Relaxed surfaces of KTe2Sc3As2 (R-3m)

Miller indices refer to the conventional cell with roughly a = 4.0 Å, c = 43.9 Å. A slab's termination, or an adsorbate's site, needn't be the most stable one. Unless it was free, the lattice is the bulk crystal's, which may come from another functional.

A (0001) slab (4 As, 2 K, 6 Sc and 4 Te atoms), relaxed in r2SCAN:
16
Lattice="4.0331 0 0 0 6.9856 0 0 0 30.2119" pbc="T T F"
K 0 0.009 8.13
Te 2.017 1.217 10.333
Te 0 4.6 10.288
Sc 2.017 5.808 12.009
Sc 0 2.341 12.068
As 2.017 3.497 13.575
As 0 6.98 13.56
Sc 2.017 1.164 15.106
Sc 0 4.657 15.106
As 2.017 5.817 16.637
As 0 2.334 16.651
Sc 0 6.973 18.144
Sc 2.017 3.506 18.203
Te 2.017 1.111 19.879
Te 0 4.714 19.924
K 0 2.32 22.082

A (0001) slab with As2Sc3Te2 beyond the crystal's formula (4 As, 1 K, 6 Sc and 4 Te atoms), relaxed in r2SCAN:
15
Lattice="4.0331 0 0 -2.0166 3.4928 0 0 0 39.8085" pbc="T T F"
Te 0 0 7.809
Sc 2.017 1.164 9.488
As 0 2.329 11.082
Sc 0 0 12.576
As 2.017 1.164 14.131
Sc 0 2.329 15.643
Te 0 0 17.376
K 2.017 1.164 19.904
Te 0 2.329 22.432
Sc 0 0 24.165
As 2.017 1.164 25.678
Sc 0 2.329 27.232
As 0 0 28.727
Sc 2.017 1.164 30.321
Te 0 2.329 31.999

A (0001) slab with K2Te4 beyond the crystal's formula (4 As, 4 K, 6 Sc and 8 Te atoms), relaxed in r2SCAN:
22
Lattice="4.0331 0 0 0 6.9856 0 0 0 35.2673" pbc="T T F"
Te 2.029 3.337 7.599
Te 2.03 6.003 7.577
K 0.008 4.667 10.193
K 2.01 1.169 10.322
Te 4.032 2.336 12.831
Te 2.017 5.812 12.831
Sc 2.016 3.494 14.564
Sc 0 6.984 14.555
As 2.016 1.164 16.091
As 0 4.657 16.093
Sc 0 2.329 17.634
Sc 2.017 5.821 17.634
As 0 0 19.174
As 2.017 3.493 19.176
Sc 2.017 1.163 20.704
Sc 0 4.659 20.712
Te 0.001 2.321 22.437
Te 2.016 5.83 22.437
K 2.023 3.488 24.946
K 4.025 6.975 25.074
Te 2.004 1.32 27.669
Te 2.003 5.64 27.69

A (0001) slab with K beyond the crystal's formula (2 As, 2 K, 3 Sc and 2 Te atoms), relaxed in r2SCAN:
9
Lattice="4.0331 0 0 -2.0166 3.4928 0 0 0 30.2119" pbc="T T F"
K 0 0 7.929
Te 2.017 1.164 10.318
Sc 0 2.329 12.081
As 0 0 13.566
Sc 2.017 1.164 15.106
As 0 2.329 16.646
Sc 0 0 18.131
Te 2.017 1.164 19.894
K 0 2.329 22.283
